Relaxed crystal structures

CrRuAs (Pnma), relaxed in PBE:
{"group": "Pnma", "cell": {"a": 6.217, "b": 3.946, "c": 7.204}, "sites": [["Cr", "4c", 0.0279, 0.25, 0.1857], ["Ru", "4c", 0.1483, 0.25, 0.5623], ["As", "4c", 0.2583, 0.25, 0.8819]]}

CrPdPt (P4mm), relaxed in PBE:
{"group": "P4mm", "cell": {"a": 2.734, "c": 23.422}, "sites": [["Pt", "1a", 0, 0, 0], ["Cr", "1b", 0.5, 0.5, 0.0778], ["Pt", "1a", 0, 0, 0.1593], ["Cr", "1b", 0.5, 0.5, 0.2414], ["Pt", "1a", 0, 0, 0.3232], ["Cr", "1b", 0.5, 0.5, 0.4048], ["Pt", "1a", 0, 0, 0.4867], ["Cr", "1b", 0.5, 0.5, 0.5682], ["Pd", "1a", 0, 0, 0.6468], ["Pd", "1b", 0.5, 0.5, 0.7354], ["Pd", "1a", 0, 0, 0.823], ["Pd", "1b", 0.5, 0.5, 0.9106]]}
